Relaxed structures: Co2Pd6Ni

Films of Co2Pd6Ni were cut with (001) or (010) faces. Each has the bulk's composition, and bare surfaces. Indices refer to the conventional cell of the ordered crystal (Fmmm). On the tetragonal axes of the simpler crystal in which Co and Ni aren't told apart, (001) is of the type {110} and (010) is of the type {001}. The in-plane lattice was held at the bulk's, and all atoms relaxed.

Co2Pd6Ni (Fmmm), spin-polarized, relaxed in PBEsol:
{"group": "Fmmm", "cell": {"a": 3.802, "b": 11.057, "c": 11.417}, "sites": [["Co", "8i", 0, 0, 0.329], ["Ni", "4a", 0, 0, 0], ["Pd", "8h", 0, 0.1567, 0.5], ["Pd", "16m", 0, 0.1579, 0.1662]]}

The (001) surface of Co2Pd6Ni (Fmmm), 11.4 Å film, spin-polarized, relaxed in PBEsol:
18
Lattice="3.8019 0 0 -1.9009 5.5284 0 0 0 22.6131" pbc="T T F"
Pd 1.901 1.68 6.517
Pd 0 3.848 6.517
Co 0 0 6.747
Ni 1.901 0 8.441
Pd 0 1.785 8.446
Pd 1.901 3.743 8.446
Co 0 0 10.375
Pd 1.901 1.734 10.357
Pd 0 3.794 10.357
Co 1.901 0 12.238
Pd 0 1.734 12.256
Pd 1.901 3.794 12.256
Ni 0 0 14.172
Pd 1.901 1.785 14.167
Pd 0 3.743 14.167
Co 1.901 0 15.866
Pd 0 1.68 16.096
Pd 1.901 3.848 16.096

The (001) surface of Co2Pd6Ni (Fmmm), 11.4 Å film, spin-polarized, relaxed in r2SCAN:
18
Lattice="3.8339 0 0 -1.917 5.6074 0 0 0 22.6131" pbc="T T F"
Pd 1.917 1.707 6.488
Pd 0 3.901 6.488
Co 0 0 6.653
Ni 1.917 0 8.434
Pd 0 1.808 8.424
Pd 1.917 3.799 8.424
Co 0 0 10.323
Pd 1.917 1.758 10.353
Pd 0 3.85 10.353
Co 1.917 0 12.29
Pd 0 1.758 12.26
Pd 1.917 3.85 12.26
Ni 0 0 14.179
Pd 1.917 1.808 14.189
Pd 0 3.799 14.189
Co 1.917 0 15.96
Pd 0 1.707 16.125
Pd 1.917 3.901 16.125

The (010) surface of Co2Pd6Ni (Fmmm), 11.1 Å film, spin-polarized, relaxed in PBEsol:
18
Lattice="6.0165 0 0 -1.2012 3.6071 0 0 0 22.0209" pbc="T T F"
Pd 3.621 1.206 6.52
Pd 1.194 2.401 6.52
Pd 0 0 6.563
Co 1.848 0.615 8.232
Co 2.967 2.992 8.232
Ni -0.601 1.804 8.253
Pd 0 0 9.983
Pd 3.612 1.203 9.991
Pd 1.203 2.404 9.991
Pd 1.804 0.601 12.03
Pd -0.601 1.804 12.038
Pd 3.012 3.006 12.03
Ni 0 0 13.768
Co 3.568 1.188 13.789
Co 1.247 2.419 13.789
Pd 1.795 0.598 15.501
Pd -0.601 1.804 15.458
Pd 3.02 3.009 15.501

The (010) surface of Co2Pd6Ni (Fmmm), 11.1 Å film, spin-polarized, relaxed in r2SCAN:
18
Lattice="6.0714 0.0013 0 -1.2113 3.6375 0 0 0 22.0209" pbc="T T F"
Pd 0 0 6.469
Pd 3.644 1.214 6.453
Pd 1.216 2.425 6.453
Co 1.816 0.605 8.188
Ni -0.606 1.819 8.207
Co 3.044 3.034 8.188
Pd 0 0 9.979
Pd 3.641 1.212 9.978
Pd 1.219 2.426 9.978
Pd 1.825 0.608 12.043
Pd -0.606 1.819 12.042
Pd 3.035 3.031 12.043
Ni 0 0 13.814
Co 3.649 1.215 13.833
Co 1.211 2.424 13.833
Pd 1.821 0.607 15.567
Pd -0.606 1.819 15.552
Pd 3.039 3.032 15.567
